Relaxed structures: amorphous SiO2/HfO2 with an oxide layer of 50% Sc and 50% Tl

Each slab has the added oxide between SiO2 below and HfO2 above. Learned potentials melted, quenched and relaxed it. DFT then relaxed only its middle, for up to 12 steps.

A slab (Hf24O104Sc4Si24Tl4), relaxed in r2SCAN:
160
Lattice="10.5 0 0 0 10.5 0 0 0 29" pbc="T T F"
O 8.751 1.072 5.254
O 0.899 1.515 5.37
O 9.747 3.645 5.461
O 7.981 8.925 5.531
O 6.188 0.344 5.731
O 9.071 6.394 5.737
O 3.649 1.097 5.785
Si 9.928 2.061 5.841
Si 7.746 10.481 5.971
O 7.373 4.471 6.11
Si 8.949 4.845 6.243
Si 2.13 1.106 6.369
Si 8.864 7.868 6.412
O 10.311 8.581 6.492
Si 5.07 1.144 6.584
O 5.533 2.681 6.75
O 1.906 10.106 6.945
Si 6.373 3.944 7.26
O 9.815 1.931 7.47
O 2.064 2.247 7.502
O 8.029 0.079 7.576
O 5.334 5.141 7.601
Si 0.784 9.171 7.629
O 9.45 4.824 7.8
O 8.181 7.773 7.898
O 4.922 0.519 8.084
O 1.421 7.861 8.314
Si 9.256 0.728 8.409
O 7.304 3.575 8.554
O 10.433 10.126 8.641
O 3.167 4.187 8.751
Si 4.35 5.271 8.87
O 3.718 6.763 8.949
Si 2.384 2.801 8.965
Si 8.506 4.595 9.093
Si 2.115 6.987 9.467
Si 7.863 7.598 9.504
Si 4.613 0.754 9.665
O 8.722 1.443 9.711
O 3.533 1.936 9.695
O 1.21 5.66 9.734
O 7.891 5.991 9.655
O 1.131 2.991 9.917
O 5.25 4.652 10.099
O 6.125 0.887 10.243
O 8.977 8.563 10.229
O 9.479 4.202 10.309
O 6.539 7.963 10.462
Si 0.588 4.384 10.556
O 3.884 10.231 10.702
Si 7.535 1.405 10.793
O 1.956 7.854 10.814
O 7.205 2.911 11.291
Si 5.801 3.823 11.391
Si 9.013 9.343 11.673
O 8.271 0.32 11.813
O 0.827 4.498 12.118
Si 6.45 8.256 12.1
O 0.083 9.407 12.091
O 4.732 2.991 12.195
Si 1.458 8.466 12.202
O 6.306 5.03 12.347
Si 4.035 10.129 12.343
O 5.569 9.555 12.417
O 8.014 8.435 12.597
O 3.633 5.742 12.684
O 2.73 9.246 12.795
Tl 8.824 5.476 12.905
Si 5.13 5.784 13.217
O 5.801 7.255 13.18
O 1.02 7.355 13.303
O 4.055 0.749 13.472
Sc 2.046 4.946 13.628
Sc 4.322 2.578 14.094
Tl 9.674 1.46 14.354
O 2.604 3.331 14.445
O 5.186 5.064 14.667
O 0.288 5.264 15.104
O 7.983 4.365 15.287
Hf 0.787 7.195 15.256
Tl 6.119 10.124 15.415
O 2.671 6.376 15.495
O 8.726 10.156 15.5
O 5.458 2.542 15.918
O 9.327 7.3 15.918
Hf 6.239 4.331 16.214
Hf 9.304 5.24 16.488
O 5.066 7.308 16.506
Si 3.789 6.299 16.65
O 0.947 8.532 16.727
Tl 1.81 2.35 16.85
Hf 9.358 9.116 16.985
O 4.364 4.87 17.244
O 9.892 3.641 17.592
O 7.283 5.801 17.654
O 10.117 0.533 17.774
O 3.824 0.954 17.878
O 7.101 3.36 17.916
O 0.115 6.012 17.949
O 7.053 0.847 17.978
O 3.13 6.736 18.093
O 7.594 8.701 18.111
Sc 5.419 2.11 18.161
Hf 6.048 7.411 18.231
Sc 8.726 2.093 18.31
Hf 1.267 7.533 18.628
O 10.08 8.625 19.016
O 1.942 3.883 19.119
O 5.239 9.02 19.211
Hf 3.559 4.938 19.416
O 2.076 9.178 19.36
O 5.128 3.686 19.518
Hf 0.013 4.65 19.502
Hf 6.988 10.166 19.525
Hf 3.622 10.42 19.505
Hf 7.215 4.679 19.561
Hf 0.283 10.403 19.571
O 5.561 6.247 19.836
O 8.854 3.406 19.876
O 8.828 0.686 20.007
O 5.431 0.958 20.031
O 1.901 1.057 20.045
O 8.817 5.949 20.015
O 1.72 6.218 20.099
O 0.118 4.987 21.667
O 3.61 4.979 21.665
O 7.111 4.98 21.662
O 0.111 10.236 21.662
O 3.612 10.231 21.66
O 7.116 10.229 21.661
O 0.113 2.264 21.853
O 3.613 2.257 21.857
O 7.115 2.256 21.856
O 0.115 7.512 21.856
O 3.613 7.506 21.859
O 7.115 7.506 21.857
Hf 1.861 1.145 22.142
Hf 5.363 1.143 22.144
Hf 8.865 1.144 22.146
Hf 5.363 6.393 22.148
Hf 8.865 6.395 22.147
Hf 1.863 6.393 22.151
Hf 0.114 3.73 23.248
Hf 3.612 3.728 23.248
Hf 7.114 3.728 23.246
Hf 0.114 8.982 23.246
Hf 3.614 8.979 23.245
Hf 7.115 8.979 23.245
O 1.864 5.023 23.627
O 5.362 5.021 23.62
O 8.861 5.022 23.618
O 1.862 10.274 23.615
O 5.363 10.272 23.617
O 8.862 10.273 23.621
O 1.861 2.58 23.672
O 5.364 2.58 23.67
O 8.865 2.581 23.674
O 1.864 7.833 23.675
O 5.364 7.831 23.671
O 8.865 7.831 23.673

A slab (Hf24O104Sc4Si24Tl4), relaxed in r2SCAN:
160
Lattice="10.5 0 0 0 10.5 0 0 0 30" pbc="T T F"
O 8.5 3.417 5.459
O 6.526 1.433 5.977
Si 7.221 2.867 6.379
O 3.839 0.305 6.547
O 5.876 3.805 6.591
Si 9.366 3.855 6.848
Si 5.399 0.698 6.944
O 9.153 5.465 7.001
O 0.466 3.497 7.068
O 6.089 9.77 7.211
O 1.533 9.385 7.398
Si 2.679 0.043 7.695
O 8.234 2.994 7.731
O 3.312 3.668 7.692
O 7.688 7.738 7.789
O 1.906 1.447 7.927
Si 4.943 3.433 7.902
Si 1.785 3.06 7.994
O 5.182 1.82 8.134
Si 8.811 6.591 8.122
O 10.291 7.312 8.314
Si 6.584 8.789 8.379
Si 1.046 8.331 8.577
O 2.461 7.602 9.02
O 5.242 8.067 9.001
O 3.459 9.999 9.041
O 5.672 4.279 9.082
O 8.081 5.749 9.319
O 7.314 9.8 9.428
O 1.367 3.552 9.49
Si 3.756 8.474 9.573
O 0.505 9.265 9.791
Si 6.735 5.052 10.082
O 5.804 6.211 10.796
Si 7.876 9.742 10.943
Si 1.034 3.387 11.072
O 4 8.282 11.145
O 8.96 8.518 11.187
O 7.151 4.069 11.319
Si 0.075 8.775 11.251
O 8.649 0.587 11.353
O 0.294 2.002 11.351
O 0.001 4.579 11.589
O 0.978 7.464 11.616
Si 4.745 6.935 11.749
O 2.386 3.436 11.948
O 6.57 9.513 11.87
O 3.388 6.089 12.087
Si 10.008 0.901 12.216
O 0.412 10.031 12.191
Si 2.07 6.835 12.646
O 4.892 3.804 12.661
Si 6.519 3.626 12.803
Si 10.251 5.252 13.038
Si 3.491 3.122 13.1
O 9.223 6.515 13.141
O 5.494 7.425 13.1
O 3.764 1.52 13.154
Si 6.2 8.876 13.299
O 6.93 2.179 13.357
O 1.247 5.745 13.531
O 9.709 1.249 13.738
O 2.489 7.919 13.733
O 6.947 4.735 13.931
O 7.658 8.611 14.023
O 5.101 9.84 14.036
Si 3.821 0.401 14.312
O 9.999 4.273 14.305
Si 9.007 7.7 14.296
O 10.392 8.584 14.293
O 2.283 10.288 14.311
O 2.983 3.681 14.552
Si 1.503 8.886 14.586
Sc 8.061 1.333 14.789
Sc 8.28 4.744 15.34
Sc 1.325 4.435 15.474
Tl 4.876 5.489 15.527
O 8.786 6.85 15.657
O 4.081 0.987 15.777
O 8.311 2.852 16.033
O 1.655 8.557 16.137
O 8.25 10.423 16.233
Tl 0.526 0.695 16.593
O 1.482 3.088 16.885
O 1.908 5.734 16.896
Tl 4.96 9.278 16.987
Sc 3.473 2.403 17.108
O 5.101 3.538 17.285
O 7.301 5.061 17.255
O 9.838 4.858 17.37
Hf 8.56 6.577 17.813
Hf 1.552 7.482 17.775
Hf 8.248 3.316 17.998
O 7.391 8.176 18.12
O 10.13 8.003 18.198
Hf 8.222 10.116 18.157
O 7.438 1.486 18.327
O 3.173 1.059 18.611
Hf 1.013 4.281 18.627
O 2.99 8.573 18.575
O 3.07 3.804 18.802
O 9.985 0.141 18.93
O 9.963 2.915 19.023
Hf 5.321 4.486 19.03
O 5.811 6.372 19.345
O 0.953 6.168 19.431
O 6.549 10.03 19.468
O 6.969 3.507 19.619
O 8.698 6.276 19.756
Hf 6.584 8.064 20.126
Hf 3.112 9.91 20.094
Hf 6.569 1.438 20.303
Hf 3.096 2.367 20.311
Hf 10.133 7.608 20.33
Hf 10.287 1.459 20.409
Tl 3.347 6.389 20.417
O 1.694 0.803 20.688
O 4.573 0.891 20.672
O 1.3 3.43 20.678
O 4.716 3.601 20.785
O 1.362 8.702 20.766
O 4.733 8.701 20.793
O 8.457 8.704 20.788
O 8.388 1.15 20.924
O 3.089 2.282 22.434
O 6.586 2.286 22.436
O 10.092 2.289 22.432
O 3.091 7.534 22.425
O 6.59 7.537 22.429
O 10.09 7.539 22.433
O 3.09 4.808 22.621
O 6.592 4.812 22.624
O 10.089 4.816 22.63
O 3.092 10.06 22.627
O 6.593 10.065 22.622
O 10.092 10.065 22.619
Hf 1.337 3.697 22.916
Hf 4.84 3.693 22.915
Hf 8.341 3.7 22.917
Hf 1.341 8.947 22.911
Hf 4.842 8.947 22.911
Hf 8.342 8.948 22.912
Hf 3.091 1.031 24.018
Hf 6.592 1.03 24.017
Hf 10.092 1.032 24.014
Hf 3.092 6.281 24.009
Hf 6.592 6.284 24.012
Hf 10.091 6.286 24.018
O 1.337 2.324 24.39
O 4.837 2.326 24.394
O 8.343 2.324 24.387
O 1.343 5.135 24.441
O 4.841 5.135 24.435
O 8.339 5.136 24.446
O 1.343 7.576 24.384
O 4.84 7.576 24.383
O 8.34 7.578 24.385
O 1.34 10.382 24.44
O 4.844 10.384 24.439
O 8.342 10.383 24.44

A slab (Hf24O104Sc4Si24Tl4), relaxed in r2SCAN:
160
Lattice="10.5 0 0 0 10.5 0 0 0 29" pbc="T T F"
O 1.021 2.878 5.391
O 8.848 3.365 5.371
O 9.662 0.844 5.521
O 8.934 8.699 5.518
O 3.728 3.622 5.556
O 1.872 5.429 5.577
O 8.555 5.945 5.6
O 5.6 1.878 5.859
Si 10.038 2.383 5.91
O 6.349 4.383 5.852
Si 2.183 3.877 5.986
Si 7.954 4.515 6.117
O 3.03 7.819 6.205
Si 5.149 3.364 6.304
Si 9.135 7.288 6.319
Si 8.817 10.15 6.253
O 4.617 9.996 6.373
O 7.244 10.468 6.37
Si 1.817 6.752 6.533
O 0.26 7.228 6.497
Si 5.798 0.552 6.749
Si 4.233 8.568 7.04
O 5.679 7.827 7.235
O 10.024 2.492 7.538
O 2.139 3.711 7.607
O 8.171 4.303 7.732
O 8.223 7.359 7.678
O 9.385 9.998 7.754
O 4.959 3.397 7.932
O 2.187 6.271 8.044
O 5.723 0.973 8.331
Si 6.803 7.678 8.404
Si 9.48 3.697 8.48
O 0.044 4.913 8.583
Si 1.66 4.864 8.639
O 3.749 8.803 8.554
O 1.15 9.013 8.551
Si 10.202 9.527 9.035
Si 5.41 2.375 9.094
O 6.291 6.431 9.316
Si 2.454 8.924 9.517
O 7.017 8.887 9.503
O 9.478 8.337 9.906
O 6.631 3.013 9.966
O 9.309 3.13 9.951
O 10.356 0.222 10.087
O 2.17 4.558 10.142
O 4.233 2.182 10.178
O 2.4 10.245 10.439
O 2.367 7.704 10.595
O 1.396 2.082 10.736
Si 8.113 8.637 10.722
Si 6.04 6.54 10.902
Si 1.108 0.527 11.084
Si 1.743 3.529 11.325
O 4.778 7.394 11.379
Si 6.605 3.69 11.451
O 5.794 5.081 11.488
O 7.414 7.28 11.504
Si 9.412 3.235 11.556
Si 4.244 2.182 11.796
Si 3.247 7.452 11.926
O 0.317 4.013 11.997
O 8.08 4.109 11.973
O 8.344 9.546 12.008
O 4.053 0.682 12.298
O 9.201 1.859 12.274
O 3.053 3.224 12.271
O 5.685 2.705 12.368
O 0.815 0.182 12.629
O 2.696 6.292 12.877
O 3.261 8.721 13.014
O 5.822 9.35 13.282
Si 4.348 9.949 13.3
Sc 9.501 0.432 13.525
Sc 7.429 8.293 13.486
O 0.425 7.271 14.451
Tl 9.571 5.178 14.583
O 8.711 9.305 14.583
O 4.053 0.022 14.765
Hf 2.489 7.027 14.778
O 7.408 6.798 14.87
Tl 3.786 3.603 14.988
O 8.684 1.934 15.174
O 4.487 6.572 15.159
O 0.21 0.161 15.511
Sc 2.271 0.4 15.52
O 1.728 2.314 15.521
Hf 10.26 8.65 15.671
O 6.561 4.235 16.011
O 1.954 8.691 16.007
O 2.085 5.628 16.088
Hf 6.096 6.135 16.127
Tl 5.89 9.498 16.139
Sc 10.488 2.103 16.295
Hf 7.538 2.619 16.584
O 6.096 1.205 17.085
O 9.185 3.611 17.321
O 9.462 7.844 17.262
O 2.989 0.271 17.367
O 4.19 4.295 17.746
O 3.944 7.516 17.698
O 8.478 0.879 17.931
Hf 2.641 5.668 17.992
Hf 2.502 8.981 18.087
O 0.646 1.864 18.223
O 6.269 6.189 18.349
O 1.427 7.184 18.632
Tl 2.973 2.008 18.83
O 1.381 4.388 18.765
O 0.748 9.584 18.845
Hf 6.746 0.8 18.897
O 6.204 9.398 18.922
O 6.473 2.841 19.049
Hf 10.008 4.062 19.12
Hf 10.054 7.766 19.129
Hf 5.453 4.525 19.186
Hf 10.005 0.621 19.259
Hf 5.14 7.798 19.296
O 9.261 5.885 19.638
O 3.959 5.917 19.797
O 3.639 9.159 19.751
O 8.915 9.393 19.794
O 9.101 2.411 19.867
O 5.042 0.66 21.398
O 10.289 0.657 21.378
O 5.04 4.159 21.397
O 10.289 4.152 21.382
O 5.042 7.654 21.396
O 10.29 7.658 21.38
O 2.513 0.656 21.585
O 7.76 0.653 21.582
O 2.515 4.153 21.588
O 7.76 4.155 21.576
O 2.516 7.658 21.587
O 7.761 7.653 21.573
Hf 3.631 2.404 21.883
Hf 8.878 2.405 21.86
Hf 3.632 5.906 21.881
Hf 8.88 5.904 21.86
Hf 3.63 9.407 21.88
Hf 8.878 9.404 21.859
Hf 1.037 0.654 22.968
Hf 6.296 0.652 22.979
Hf 1.041 4.152 22.97
Hf 6.297 4.154 22.977
Hf 1.041 7.655 22.968
Hf 6.298 7.652 22.975
O 10.247 2.404 23.335
O 10.248 5.905 23.334
O 10.245 9.41 23.334
O 2.189 2.402 23.404
O 5.002 2.408 23.357
O 7.445 2.405 23.393
O 2.187 5.904 23.397
O 5.001 5.906 23.357
O 7.446 5.904 23.391
O 2.186 9.405 23.401
O 5.001 9.407 23.352
O 7.444 9.398 23.393

A slab (Hf24O104Sc4Si24Tl4), relaxed in r2SCAN:
160
Lattice="10.5 0 0 0 10.5 0 0 0 29" pbc="T T F"
O 0.058 4.29 5.187
O 0.013 8.662 5.179
O 9.067 2.102 5.295
O 8.322 10.027 5.258
O 1.52 6.485 5.429
O 8.272 7.332 5.452
O 2.578 8.879 5.518
O 6.614 1.457 5.576
O 2.605 4.09 5.552
O 8.034 4.657 5.649
Si 9.034 8.709 5.828
Si 8.101 0.973 5.931
Si 9.26 3.594 5.856
Si 1.323 4.971 5.926
Si 1.286 8.006 5.907
O 4.821 10.1 5.942
O 4.25 2.17 6.036
O 4.728 7.453 6.073
Si 5.319 1.043 6.432
O 4.949 4.838 6.374
Si 3.943 8.838 6.369
Si 3.852 3.66 6.464
Si 8.076 6.075 6.456
Si 5.199 6.271 7.079
O 6.773 6.34 7.34
O 9.481 3.463 7.473
O 9.29 6.03 7.537
O 1.049 8.034 7.519
O 9.126 8.83 7.453
O 8.233 0.871 7.554
O 1.112 4.947 7.554
O 3.565 8.89 7.948
O 5.707 0.946 8.022
O 3.523 3.583 8.024
Si 10.117 4.784 8.177
O 4.507 6.543 8.526
Si 10.39 8.672 8.455
Si 7.152 0.854 8.773
O 1.491 1.993 8.801
O 0.3 10.134 9.007
Si 4.028 7.932 9.218
Si 2.764 2.996 9.283
O 7.31 9.94 9.569
O 10.105 7.686 9.704
Si 1.245 0.684 9.758
O 9.972 4.593 9.758
O 7.02 1.988 9.939
O 3.972 2.459 10.149
O 2.068 4.197 10.147
O 5.39 8.273 10.065
O 2.654 0.019 10.175
O 2.879 7.709 10.323
Tl 7.022 5.781 10.395
Si 6.256 9.477 10.716
Si 0.677 4.554 10.83
O 5.117 0.141 10.885
O 0.663 1.187 11.17
Si 10.369 7.386 11.281
Hf 5.558 2.284 11.362
Si 3.573 0.228 11.509
O 0.78 6.013 11.478
Si 2.506 8.063 11.897
O 0.904 8.484 11.875
O 8.992 7.106 12.008
O 0.443 3.624 12.13
O 6.016 4.076 12.058
O 7.002 9.261 12.12
O 8.982 1.744 12.33
O 3.592 1.502 12.443
Si 0.056 2.028 12.392
O 3.322 9.381 12.383
O 2.815 6.928 12.948
O 6.192 1.395 13.028
O 6.074 6.48 12.957
Sc 7.647 7.604 13.345
Hf 7.861 0.53 13.384
Si 5.693 4.969 13.414
Sc 2.269 5.135 13.469
O 4.14 4.647 13.777
O 0.583 1.768 13.884
O 8.571 9.277 14.247
O 6.587 4.543 14.712
Tl 2.598 0.515 14.764
O 8.146 1.368 15.104
O 1.684 5.398 15.226
O 8.057 6.87 15.23
Sc 9.829 2.32 15.435
Tl 5.526 2.36 15.462
O 9.517 4.27 15.739
Tl 3.779 6.828 15.815
Hf 8.626 8.628 16.105
Hf 7.799 5.102 16.355
O 10.357 7.675 16.661
O 6.645 8.89 16.684
O 0.388 1.436 16.805
Sc 0.485 5.591 16.82
O 6.896 3.53 17.212
O 9.364 9.721 17.66
O 6.963 6.52 17.796
O 1.131 3.816 17.865
O 1.87 6.925 17.898
O 9.25 5.434 18.024
Si 6.287 8.011 17.995
O 3.955 5.239 18.057
O 2.444 9.92 18.115
Hf 0.781 8.651 18.301
O 8.567 1.814 18.496
Hf 0.107 2.062 18.589
O 4.512 2.32 18.634
O 4.786 7.977 18.602
Hf 2.934 3.7 18.66
Hf 6.717 2.691 18.968
O 7.379 8.512 19.119
Hf 3.604 0.485 19.219
Hf 3.326 6.7 19.331
Hf 8.426 10.366 19.33
Hf 8.537 6.702 19.395
O 6.266 0.68 19.512
O 2.088 1.863 19.481
O 9.942 8.058 19.677
O 10.438 0.366 19.753
O 6.654 4.532 19.877
O 2.34 4.886 20.132
O 1.98 7.926 20.21
O 7.724 2.215 20.895
O 2.932 0.029 21.027
O 10.37 2.728 20.962
O 9.976 5.856 21.078
O 7.8 7.017 21.24
O 7.972 9.848 21.296
O 4.383 6.231 21.356
O 5.288 9.606 21.437
Hf 1.177 1.055 21.637
Hf 0.891 4.4 21.602
Hf 5.875 4.713 21.623
Hf 6.317 0.951 21.705
O 5.18 2.791 21.777
Hf 0.783 7.662 21.859
O 0.325 9.631 21.973
O 2.204 2.951 22.129
Hf 6.455 8.135 22.384
Hf 8.874 2.636 22.547
O 1.819 5.857 22.608
O 7.508 4.131 22.669
Hf 8.663 5.944 22.765
Hf 3.662 9.771 22.84
Hf 9.047 9.915 23.006
O 6.385 6.207 23.071
O 2.366 8.185 23.066
O 7.697 1.093 23.213
O 10.195 1.187 23.158
Hf 3.79 2.542 23.21
O 9.971 4.325 23.19
Hf 3.673 6.444 23.171
O 4.981 0.852 23.331
O 9.746 7.604 23.25
O 2.468 0.834 23.37
O 4.751 8.157 23.604
O 4.12 4.492 23.685
O 7.513 8.893 23.777

A slab (Hf24O104Sc4Si24Tl4), relaxed in r2SCAN:
160
Lattice="10.5 0 0 0 10.5 0 0 0 29" pbc="T T F"
O 4.976 3.59 5.354
O 7.311 4.863 5.406
O 5.118 6.359 5.415
O 6.064 8.851 5.466
O 5.819 0.955 5.556
O 8.28 0.032 5.687
O 0.345 1.408 5.733
O 8.697 2.614 5.66
O 3.318 1.573 5.833
Si 5.746 4.946 5.871
Si 4.845 2.131 6.106
Si 5.002 7.804 6.144
O 3.46 8.271 6.069
Si 6.719 10.214 6.091
Si 9.296 1.217 6.236
Si 8.514 4.124 6.218
O 9.864 5.05 6.164
Si 1.825 1.175 6.41
O 1.703 10.051 6.416
O 1.164 7.209 6.621
Si 2.095 8.552 6.896
Si 0.31 5.913 7.195
O 5.679 4.941 7.503
O 5.481 2.404 7.616
O 1.847 2.175 7.698
O 7.958 3.794 7.715
O 5.318 7.782 7.744
O 6.62 9.999 7.729
O 9.252 0.925 7.866
O 1.253 4.799 7.928
Si 6.4 3.652 8.187
O 9.771 6.56 8.221
O 2.117 8.838 8.495
Si 1.799 3.466 8.677
Si 5.643 9.071 8.678
O 8.858 8.914 8.895
O 3.33 3.973 8.999
O 4.357 10.012 8.995
Si 8.938 0.024 9.284
Si 9.54 7.543 9.463
Si 2.922 9.672 9.582
O 5.859 3.746 9.76
O 2.235 0.564 9.881
O 7.525 0.235 10.142
O 1.231 2.979 10.106
O 5.887 8.271 10.077
Si 4.3 3.855 10.294
O 0.442 7.707 10.295
O 10.069 0.294 10.454
O 8.501 6.887 10.521
Si 2.211 1.867 10.829
O 3.286 8.775 10.878
O 3.713 2.476 11.022
Si 4.838 8.515 11.318
O 3.969 5.032 11.39
Si 7.08 10.288 11.682
Si 0.818 7.766 11.885
Si 0.189 0.325 12.015
O 5.507 9.828 11.952
O 1.476 1.368 12.15
Si 8.467 7.398 12.062
O 7.994 8.96 12.094
O 2.072 6.792 12.292
O 0.878 9.348 12.284
O 4.716 7.313 12.369
O 7.072 1.026 12.649
O 6.916 3.743 12.648
Si 3.586 6.133 12.554
O 9.981 7.227 12.67
O 7.518 6.448 12.933
O 9.688 0.893 13.1
Sc 8.27 2.271 13.528
Si 7.402 4.947 13.565
Tl 4.868 2.393 13.654
O 3.739 5.618 14.071
O 8.778 4.304 14.203
Tl 0.663 4.657 14.816
O 6.539 5.165 14.937
Tl 6.451 8.766 14.859
Tl 2.255 8.691 15.097
O 7.28 2.155 15.257
O 4.843 0.663 15.811
Hf 4.775 5.56 15.889
O 1.463 0.393 16.084
O 4.841 7.613 16.151
O 9.782 2.8 16.34
Sc 8.017 4.074 16.275
O 4.354 3.683 16.375
Hf 6.615 0.983 16.722
O 9.506 5.463 16.691
O 8.453 0.092 16.887
Hf 3.227 1.015 16.89
Hf 10.331 0.996 17.122
O 1.102 8.185 17.148
O 6.543 5.264 17.482
O 1.666 2.323 17.747
O 6.321 9.498 17.734
O 6.96 2.593 17.826
O 3.332 9.707 17.811
O 1.321 5.482 17.878
O 4.073 5.987 17.901
Hf 10.363 6.896 17.861
Sc 0.058 3.831 18.049
Hf 4.736 8.086 18.135
Sc 5.064 3.713 18.255
O 4.181 1.785 18.498
O 10.178 9.82 18.519
O 8.507 7.461 18.635
Hf 8.177 9.524 18.726
O 9.727 2 18.773
O 8.83 4.439 19.043
Hf 1.677 9.153 19.011
Hf 7.313 5.827 19.23
Hf 2.593 5.791 19.398
O 3.169 7.772 19.446
Hf 2.494 2.377 19.614
Hf 8.036 2.527 19.64
O 3.603 4.08 19.576
O 6.001 7.385 19.639
O 7.441 0.586 19.725
O 0.706 7.385 19.709
O 1.661 0.512 19.828
O 1.089 3.937 19.864
O 6.391 4.027 19.873
O 4.415 2.29 21.41
O 9.666 2.286 21.409
O 4.417 5.783 21.405
O 9.665 5.788 21.405
O 4.415 9.299 21.402
O 9.663 9.298 21.401
O 1.69 2.288 21.608
O 6.94 2.285 21.599
O 1.687 5.785 21.602
O 6.939 5.781 21.606
O 1.688 9.289 21.599
O 6.937 9.284 21.602
Hf 0.572 0.538 21.893
Hf 5.821 0.535 21.891
Hf 0.574 4.035 21.897
Hf 5.822 4.031 21.896
Hf 0.575 7.538 21.889
Hf 5.827 7.533 21.892
Hf 3.158 2.286 22.996
Hf 8.405 2.282 22.991
Hf 3.16 5.785 22.988
Hf 8.41 5.782 22.99
Hf 3.159 9.29 22.986
Hf 8.41 9.287 22.988
O 2.006 0.535 23.42
O 4.448 0.538 23.364
O 7.255 0.535 23.417
O 9.697 0.534 23.366
O 2.009 4.039 23.422
O 4.45 4.037 23.368
O 7.258 4.03 23.421
O 9.697 4.037 23.365
O 2.013 7.538 23.411
O 4.452 7.539 23.358
O 7.263 7.533 23.417
O 9.702 7.539 23.358

A slab (Hf24O104Sc4Si24Tl4), relaxed in r2SCAN:
160
Lattice="10.5 0 0 0 10.5 0 0 0 30" pbc="T T F"
O 4.485 0.013 5.28
O 4.401 7.62 5.343
O 4.502 2.638 5.827
O 2.312 8.982 5.92
Si 3.951 9.093 5.879
O 3.802 5.15 6.022
Si 5.057 1.201 6.277
O 6.688 1.162 6.442
Si 4.222 6.594 6.624
O 2.048 3.235 6.655
Si 3.596 3.694 6.671
O 0.42 6.954 7.057
Si 1.615 8.083 7.13
O 8.996 0.065 7.329
O 10.227 4.294 7.28
O 4.698 9.013 7.343
O 5.656 6.439 7.366
O 2.917 7.122 7.538
O 8.428 6.353 7.556
Si 7.608 0.792 7.758
O 4.47 0.941 7.795
Si 0.862 3.185 7.755
Si 9.959 5.845 7.796
O 0.477 1.61 7.938
O 0.916 9.347 7.931
Si 10.395 0.1 8.192
O 4.059 3.789 8.218
Si 6.963 6.134 8.258
O 6.933 4.547 8.549
Si 5.059 10.08 8.491
O 8.03 2.126 8.63
O 6.671 10.283 8.657
O 1.39 3.783 9.182
O 10.24 5.871 9.398
Si 7.175 3.231 9.468
Si 3.066 3.986 9.54
O 6.808 7.068 9.598
O 4.136 9.66 9.671
O 9.913 10.332 9.733
O 5.905 2.395 10.062
O 3.516 5.431 10.165
O 3.383 2.772 10.599
O 8.077 3.826 10.673
O 0.075 7.938 10.842
Si 0.118 6.327 10.904
Si 9.703 9.285 10.954
Si 6.996 7.605 11.13
O 8.19 8.713 11.072
Si 4.762 2.123 11.218
Si 3.597 9.68 11.167
O 3.362 8.046 11.293
Si 3.137 6.439 11.448
O 1.559 6.008 11.525
O 2.117 10.236 11.495
O 4.527 0.544 11.661
Si 8.15 4.813 11.944
O 9.636 5.483 11.918
O 7.218 6.161 11.976
O 5.891 8.21 12.113
Tl 0.821 2.864 12.266
O 10.152 10.103 12.292
O 5.245 3.018 12.454
O 3.921 6.024 12.776
Si 1.211 10.082 12.86
Tl 7.268 0.332 13.13
O 7.654 3.893 13.183
O 1.499 8.619 13.469
O 1.563 0.79 13.829
Si 6.13 3.475 13.756
Sc 5.815 6.924 13.793
O 2.411 3.601 14.148
O 5.525 4.837 14.364
O 6.178 2.177 14.686
Hf 3.343 5.319 14.735
O 1.577 6.323 14.804
Si 1.07 7.873 14.87
O 9.956 8.027 15.026
O 10.373 2.193 15.149
Tl 9.452 5.21 15.221
O 7.145 7.788 15.217
O 4.49 7.104 15.25
O 8.274 0.433 15.422
Hf 1.923 2.163 15.39
O 3.516 1.071 15.755
O 1.851 8.599 16.054
Si 9.383 1.429 16.163
Hf 8.639 8.992 16.238
O 5.338 9.793 16.185
Hf 5.636 1.335 16.512
O 3.427 4.527 16.548
Sc 3.332 9.72 16.555
Hf 5.744 7.811 16.835
O 10.064 0.163 16.974
O 6.377 3.203 17.154
O 9.081 2.6 17.272
O 1.512 2.432 17.488
O 10.252 5.297 17.475
O 9.914 8.258 17.736
O 7.355 8.575 17.788
O 7.034 0.744 17.858
O 5.484 6.111 17.907
Tl 2.346 6.236 17.881
O 4.313 1.953 18.003
Sc 4.825 4.084 18.02
O 4.19 8.466 18.089
O 2.235 10.225 18.232
Hf 0.144 3.609 18.499
Hf 0.202 9.893 18.738
Hf 7.501 2.588 18.779
Hf 9.536 6.656 18.941
O 7.86 5.815 19.056
Hf 2.74 1.551 19.152
O 6.266 3.911 19.72
Hf 3.03 8.648 19.695
Sc 7.135 9.893 19.71
O 9.412 2.691 19.809
O 3.99 5.019 19.837
O 0.135 5.269 19.91
Hf 6.06 5.977 19.911
O 1.008 8.411 19.943
O 1.621 3.172 19.968
O 9.135 9.871 20.026
O 6.728 1.398 20.129
O 1.031 0.661 20.259
O 3.565 10.325 20.538
O 3.952 2.256 20.64
O 6.685 8.002 20.585
O 9.291 7.288 20.967
O 3.555 7.529 21.194
Hf 3.114 4.029 21.365
Hf 0.234 2.172 21.462
Hf 5.673 2.046 21.741
Hf 10.235 9.084 21.797
Hf 10.41 5.691 21.887
O 6.348 5.813 21.912
O 6.441 0.079 21.953
O 1.896 5.449 22.098
Hf 2.8 0.358 22.333
O 9.989 3.783 22.379
Hf 7.662 7.402 22.414
O 9.948 0.615 22.475
O 2.047 2.287 22.505
O 4.681 3.91 22.607
O 1.514 9.414 22.636
O 7.469 2.49 22.671
O 0.428 7.324 22.884
Hf 2.519 7.482 22.888
O 8.604 9.081 23.031
O 8.725 5.823 23.12
O 4.516 1.101 23.157
Hf 8.238 0.739 23.591
Hf 5.323 5.624 23.63
O 3.636 9.215 23.588
Hf 5.555 9.666 23.57
O 6.121 7.694 23.74
Hf 8.362 3.866 23.805
O 3.569 6.355 24.132
O 6.708 4.625 24.604
O 8.96 2.211 24.709
O 6.795 0.047 24.76
